Relaxed structures: RbCuWO4

Biaxial strain was applied to RbCuWO4 in the (001) plane. Positive strain is tensile. Indices refer to the conventional cell of the ordered crystal (I-4). The atoms and the rest of the lattice relaxed, so that the only stress is the imposed one.

RbCuWO4 (I-4), relaxed in HSE06 (VASP):
{"group": "I-4", "cell": {"a": 5.917, "c": 7.868}, "sites": [["Cu", "2d", 0, 0.5, 0.75], ["O", "8g", 0.1187, 0.7843, 0.6309], ["Rb", "2a", 0, 0, 0], ["W", "2b", 0, 0, 0.5]]}

RbCuWO4 (I-4), relaxed in PBEsol (GPAW):
{"group": "I-4", "cell": {"a": 5.816, "c": 7.658}, "sites": [["Cu", "2d", 0, 0.5, 0.75], ["O", "8g", 0.1247, 0.7825, 0.6356], ["Rb", "2a", 0, 0, 0], ["W", "2b", 0, 0, 0.5]]}

RbCuWO4 (I-4), relaxed in r2SCAN (VASP):
{"group": "I-4", "cell": {"a": 5.855, "c": 7.649}, "sites": [["Cu", "2d", 0, 0.5, 0.75], ["O", "8g", 0.1247, 0.7831, 0.6368], ["Rb", "2a", 0, 0, 0], ["W", "2b", 0, 0, 0.5]]}

RbCuWO4 (I-4), relaxed in AM05 (VASP):
{"group": "I-4", "cell": {"a": 5.872, "c": 7.932}, "sites": [["Cu", "2d", 0, 0.5, 0.75], ["O", "8g", 0.1118, 0.7757, 0.6311], ["Rb", "2a", 0, 0, 0], ["W", "2b", 0, 0, 0.5]]}

RbCuWO4 (I-4), -3% biaxial strain in the (001) plane, relaxed in HSE06 (VASP) (doubtful: two programs disagree under PBEsol):
{"group": "I-4", "cell": {"a": 5.738, "c": 8.232}, "sites": [["Cu", "2d", 0, 0.5, 0.75], ["O", "8g", 0.1255, 0.7798, 0.6253], ["Rb", "2a", 0, 0, 0], ["W", "2b", 0, 0, 0.5]]}

RbCuWO4 (I-4), -3% biaxial strain in the (001) plane, relaxed in PBEsol (GPAW) (doubtful: two programs disagree under PBEsol):
{"group": "I-4", "cell": {"a": 5.642, "c": 7.9}, "sites": [["Cu", "2d", 0, 0.5, 0.75], ["O", "8g", 0.1349, 0.7811, 0.6323], ["Rb", "2a", 0, 0, 0], ["W", "2b", 0, 0, 0.5]]}

RbCuWO4 (I-4), -3% biaxial strain in the (001) plane, relaxed in r2SCAN (VASP) (doubtful: two programs disagree under PBEsol):
{"group": "I-4", "cell": {"a": 5.679, "c": 7.842}, "sites": [["Cu", "2d", 0, 0.5, 0.75], ["O", "8g", 0.1358, 0.7825, 0.6346], ["Rb", "2a", 0, 0, 0], ["W", "2b", 0, 0, 0.5]]}

RbCuWO4 (I-4), -1.5% biaxial strain in the (001) plane, relaxed in HSE06 (VASP):
{"group": "I-4", "cell": {"a": 5.826, "c": 8.006}, "sites": [["Cu", "2d", 0, 0.5, 0.75], ["O", "8g", 0.1235, 0.7828, 0.6287], ["Rb", "2a", 0, 0, 0], ["W", "2b", 0, 0, 0.5]]}

RbCuWO4 (I-4), -1.5% biaxial strain in the (001) plane, relaxed in PBEsol (GPAW):
{"group": "I-4", "cell": {"a": 5.729, "c": 7.762}, "sites": [["Cu", "2d", 0, 0.5, 0.75], ["O", "8g", 0.1303, 0.782, 0.6341], ["Rb", "2a", 0, 0, 0], ["W", "2b", 0, 0, 0.5]]}

RbCuWO4 (I-4), -1.5% biaxial strain in the (001) plane, relaxed in r2SCAN (VASP):
{"group": "I-4", "cell": {"a": 5.767, "c": 7.733}, "sites": [["Cu", "2d", 0, 0.5, 0.75], ["O", "8g", 0.1306, 0.7829, 0.6359], ["Rb", "2a", 0, 0, 0], ["W", "2b", 0, 0, 0.5]]}

RbCuWO4 (I-4), +1.5% biaxial strain in the (001) plane, relaxed in HSE06 (VASP):
{"group": "I-4", "cell": {"a": 6.004, "c": 7.765}, "sites": [["Cu", "2d", 0, 0.5, 0.75], ["O", "8g", 0.113, 0.7852, 0.6327], ["Rb", "2a", 0, 0, 0], ["W", "2b", 0, 0, 0.5]]}

RbCuWO4 (I-4), +1.5% biaxial strain in the (001) plane, relaxed in PBEsol (GPAW):
{"group": "I-4", "cell": {"a": 5.903, "c": 7.577}, "sites": [["Cu", "2d", 0, 0.5, 0.75], ["O", "8g", 0.1182, 0.7827, 0.6368], ["Rb", "2a", 0, 0, 0], ["W", "2b", 0, 0, 0.5]]}

RbCuWO4 (I-4), +1.5% biaxial strain in the (001) plane, relaxed in r2SCAN (VASP):
{"group": "I-4", "cell": {"a": 5.943, "c": 7.579}, "sites": [["Cu", "2d", 0, 0.5, 0.75], ["O", "8g", 0.1182, 0.7832, 0.6378], ["Rb", "2a", 0, 0, 0], ["W", "2b", 0, 0, 0.5]]}

RbCuWO4 (I-4), +3% biaxial strain in the (001) plane, relaxed in HSE06 (VASP):
{"group": "I-4", "cell": {"a": 6.093, "c": 7.679}, "sites": [["Cu", "2d", 0, 0.5, 0.75], ["O", "8g", 0.1065, 0.7859, 0.6343], ["Rb", "2a", 0, 0, 0], ["W", "2b", 0, 0, 0.5]]}

RbCuWO4 (I-4), +3% biaxial strain in the (001) plane, relaxed in PBEsol (GPAW):
{"group": "I-4", "cell": {"a": 5.991, "c": 7.513}, "sites": [["Cu", "2d", 0, 0.5, 0.75], ["O", "8g", 0.1109, 0.7828, 0.6379], ["Rb", "2a", 0, 0, 0], ["W", "2b", 0, 0, 0.5]]}

RbCuWO4 (I-4), +3% biaxial strain in the (001) plane, relaxed in r2SCAN (VASP):
{"group": "I-4", "cell": {"a": 6.03, "c": 7.523}, "sites": [["Cu", "2d", 0, 0.5, 0.75], ["O", "8g", 0.1109, 0.7831, 0.6386], ["Rb", "2a", 0, 0, 0], ["W", "2b", 0, 0, 0.5]]}

RbCuWO4 (I-4), +3% biaxial strain in the (001) plane, relaxed in AM05 (VASP):
{"group": "I-4", "cell": {"a": 6.049, "c": 7.707}, "sites": [["Cu", "2d", 0, 0.5, 0.75], ["O", "8g", 0.0991, 0.7778, 0.6349], ["Rb", "2a", 0, 0, 0], ["W", "2b", 0, 0, 0.5]]}

RbCuWO4 (I-4), +3% biaxial strain in the (001) plane, other dimensions held, relaxed in HSE06 (VASP):
{"group": "I-4", "cell": {"a": 6.093, "c": 7.87}, "sites": [["Cu", "2d", 0, 0.5, 0.75], ["O", "8g", 0.102, 0.7835, 0.6309], ["Rb", "2a", 0, 0, 0], ["W", "2b", 0, 0, 0.5]]}

RbCuWO4 (I-4), +3% biaxial strain in the (001) plane, other dimensions held, relaxed in PBEsol (GPAW):
{"group": "I-4", "cell": {"a": 5.991, "c": 7.658}, "sites": [["Cu", "2d", 0, 0.5, 0.75], ["O", "8g", 0.1074, 0.7809, 0.6352], ["Rb", "2a", 0, 0, 0], ["W", "2b", 0, 0, 0.5]]}

RbCuWO4 (I-4), +3% biaxial strain in the (001) plane, other dimensions held, relaxed in r2SCAN (VASP):
{"group": "I-4", "cell": {"a": 6.03, "c": 7.648}, "sites": [["Cu", "2d", 0, 0.5, 0.75], ["O", "8g", 0.108, 0.7816, 0.6363], ["Rb", "2a", 0, 0, 0], ["W", "2b", 0, 0, 0.5]]}
